Relaxed surfaces of SeSBe2 (I-42d)

Miller indices refer to the conventional cell with roughly a = 5.0 Å, c = 10.0 Å. A slab's termination, or an adsorbate's site, needn't be the most stable one. Unless it was free, the lattice is the bulk crystal's, which may come from another functional.

A (110) slab (12 Be, 6 S and 6 Se atoms), relaxed in r2SCAN:
24
Lattice="6.1389 0 0 -2.0413 5.7896 0 0 0 22.8937" pbc="T T F"
Se 3.082 0.002 6.85
S 5.092 2.904 6.968
Be 3.303 2.07 7.446
Be -0.812 4.857 7.385
Be -0.015 2.254 8.668
Se 6.081 0.043 8.805
S 1.993 2.933 8.774
Be 1.95 5.065 8.762
S 3.022 0.032 10.531
Be 2.983 2.156 10.51
Se 5.075 2.927 10.557
Be -1.034 5.155 10.656
Be 2.035 5.155 12.237
Se 2.006 2.927 12.337
S 6.091 0.032 12.363
Be -0.087 2.156 12.384
Se 3.012 0.043 14.088
S 5.062 2.933 14.119
Be -1.12 5.065 14.132
Be 3.055 2.254 14.226
Be 0.233 2.07 15.448
Be 2.258 4.857 15.509
S 2.022 2.904 15.926
Se 0.013 0.002 16.044

A (102) slab (24 Be, 12 S and 12 Se atoms), relaxed in r2SCAN:
48
Lattice="5.0154 0 0 0 14.1793 0 0 0 22.8896" pbc="T T F"
Se 0.007 14.172 6.835
Se 4.997 10.599 6.856
S 5.013 3.58 6.965
S 4.989 7.095 6.984
Be 4.061 1.843 7.358
Be 4.099 5.326 7.415
Be 3.961 12.4 7.419
Be 4.002 8.793 7.475
Be 1.107 3.554 8.737
Be 1.181 7.156 8.69
Be 1.257 10.621 8.695
Be 1.183 14.108 8.739
Se 2.439 1.768 8.768
Se 2.437 5.327 8.789
S 2.438 8.862 8.807
S 2.44 12.394 8.789
S 4.959 3.541 10.547
Se 4.961 10.631 10.537
Be 3.694 12.464 10.519
S 4.96 14.171 10.513
Be 3.79 1.764 10.557
Be 3.701 5.254 10.643
Se 4.96 7.092 10.573
Be 3.605 8.864 10.604
Be 1.193 3.6 12.247
Se 2.452 1.762 12.317
S 2.452 5.313 12.343
Be 1.282 7.09 12.333
Be 1.097 14.169 12.285
S 2.452 8.862 12.377
Be 1.186 10.569 12.371
Se 2.453 12.402 12.353
Se 4.944 3.527 14.1
Se 4.946 7.086 14.122
S 4.947 10.64 14.1
S 4.945 14.171 14.083
Be 3.689 1.698 14.199
Be 3.615 5.3 14.153
Be 3.69 8.925 14.15
Be 3.765 12.413 14.195
Be 1.494 0.061 15.415
Be 1.591 3.528 15.475
Be 1.553 7.011 15.532
Be 1.453 10.634 15.47
S 2.482 1.759 15.906
S 2.506 5.274 15.925
Se 2.49 12.435 16.033
Se 2.515 8.862 16.054
